Relaxed crystal structures

Y4C5 (Pbam), relaxed in r2SCAN+rVV10:
{"group": "Pbam", "cell": {"a": 6.571, "b": 11.942, "c": 3.66}, "sites": [["Y", "4g", 0.107, 0.1959, 0], ["Y", "4h", 0.2442, 0.9575, 0.5], ["C", "2a", 0, 0, 0], ["C", "4h", 0.0985, 0.656, 0.5], ["C", "4h", 0.1389, 0.7647, 0.5]]}

Y2C2Te (C2/m), relaxed in r2SCAN+rVV10:
{"group": "C2/m", "cell": {"a": 7.314, "b": 3.877, "c": 8.205, "beta": 122.1}, "sites": [["Y", "4i", 0.4823, 0, 0.1971], ["Te", "2c", 0, 0, 0.5], ["C", "4i", 0.1067, 0, 0.0459]]}

Y2ZrC2 (P-3m1), relaxed in r2SCAN+rVV10:
{"group": "P-3m1", "cell": {"a": 3.476, "c": 8.87}, "sites": [["Zr", "1a", 0, 0, 0], ["C", "2d", "1/3", "2/3", 0.1536], ["Y", "2d", "2/3", "1/3", 0.3023]]}

Y6C5 (P-3m1), relaxed in r2SCAN+rVV10:
{"group": "P-3m1", "cell": {"a": 7.273, "c": 9.699}, "sites": [["Y", "1a", 0, 0, 0], ["Y", "3e", 0.5, 0, 0], ["C", "6i", 0.1679, 0.8321, 0.1631], ["C", "2d", "2/3", "1/3", 0.1641], ["Y", "6i", 0.8357, 0.1643, 0.2832], ["Y", "2d", "1/3", "2/3", 0.2782], ["C", "2c", 0, 0, 0.4354]]}

Y6C5 (C2/m), no spin, relaxed in r2SCAN+rVV10:
{"group": "C2/m", "cell": {"a": 12.617, "b": 7.244, "c": 9.342, "beta": 94.67}, "sites": [["Y", "2a", 0, 0, 0], ["Y", "2b", 0, 0.5, 0], ["Y", "4e", 0.25, 0.25, 0], ["C", "4i", 0.8419, 0, 0.1672], ["C", "8j", 0.0936, 0.2513, 0.1698], ["C", "4i", 0.3462, 0, 0.1718], ["Y", "4i", 0.1824, 0, 0.2945], ["Y", "8j", 0.9353, 0.2444, 0.2958], ["Y", "4i", 0.6839, 0, 0.2902], ["C", "4i", 0.0432, 0, 0.4689]]}

Y2C2Sb (C2/m), relaxed in r2SCAN+rVV10:
{"group": "C2/m", "cell": {"a": 7.435, "b": 3.907, "c": 8.224, "beta": 124.07}, "sites": [["Y", "4i", 0.494, 0, 0.2138], ["Sb", "2c", 0, 0, 0.5], ["C", "4i", 0.1051, 0, 0.0463]]}

Y2C2Te (Cmcm), relaxed in r2SCAN+rVV10:
{"group": "Cmcm", "cell": {"a": 3.871, "b": 7.295, "c": 13.916}, "sites": [["Y", "8f", 0, 0.1342, 0.0989], ["C", "8f", 0, 0.4214, 0.0236], ["Te", "4c", 0, 0.8014, 0.25]]}

Y4C4Te (P-1), relaxed in r2SCAN+rVV10:
{"group": "P-1", "cell": {"a": 4.131, "b": 6.601, "c": 7.161, "alpha": 73.94, "beta": 89.48, "gamma": 96.31}, "sites": [["Y", "2i", 0.5243, 0.7588, 0.1965], ["Y", "2i", 0.0301, 0.2605, 0.1967], ["C", "2i", 0.1165, 0.9449, 0.0462], ["C", "2i", 0.6146, 0.4467, 0.05], ["Te", "1f", 0.5, 0, 0.5]]}

Y2C3Te (C2/m), relaxed in r2SCAN+rVV10:
{"group": "C2/m", "cell": {"a": 6.882, "b": 3.943, "c": 9.33, "beta": 113.94}, "sites": [["Y", "4i", 0.5263, 0, 0.2471], ["Te", "2c", 0, 0, 0.5], ["C", "2a", 0, 0, 0], ["C", "4i", 0.1424, 0, 0.1465]]}

Y2C3I (C2/m), no spin, relaxed in r2SCAN+rVV10:
{"group": "C2/m", "cell": {"a": 9.802, "b": 3.919, "c": 7.716, "beta": 113.15}, "sites": [["Y", "4i", 0.3967, 0, 0.1395], ["I", "2c", 0, 0, 0.5], ["C", "2a", 0, 0, 0], ["C", "4i", 0.1488, 0, 0.0624]]}

Y2C3Te (C2/m), relaxed in r2SCAN+rVV10:
{"group": "C2/m", "cell": {"a": 9.825, "b": 3.94, "c": 7.822, "beta": 116.35}, "sites": [["Y", "4i", 0.4069, 0, 0.1713], ["Te", "2c", 0, 0, 0.5], ["C", "2a", 0, 0, 0], ["C", "4i", 0.1462, 0, 0.0473]]}

Y2C2Te (C2/m), relaxed in r2SCAN:
{"group": "C2/m", "cell": {"a": 7.35, "b": 3.894, "c": 8.235, "beta": 122.17}, "sites": [["Y", "4i", 0.4806, 0, 0.1963], ["Te", "2c", 0, 0, 0.5], ["C", "4i", 0.1061, 0, 0.045]]}

Y2C2Te (Pnma), relaxed in r2SCAN+rVV10:
{"group": "Pbnm", "cell": {"a": 4.118, "b": 6.982, "c": 13.876}, "sites": [["Y", "8d", 0.5647, 0.1822, 0.098], ["C", "8d", 0.1215, 0.0443, 0.0212], ["Te", "4c", 0.036, 0.3545, 0.25]]}

Y2C2Te (I41/amd), relaxed in r2SCAN+rVV10:
{"group": "I4_1/amd", "origin": 2, "cell": {"a": 7.981, "c": 12.361}, "sites": [["Y", "16h", 0, 0.9585, 0.2415], ["C", "16h", 0, 0.9969, 0.0535], ["Te", "8d", 0, 0, 0.5]]}
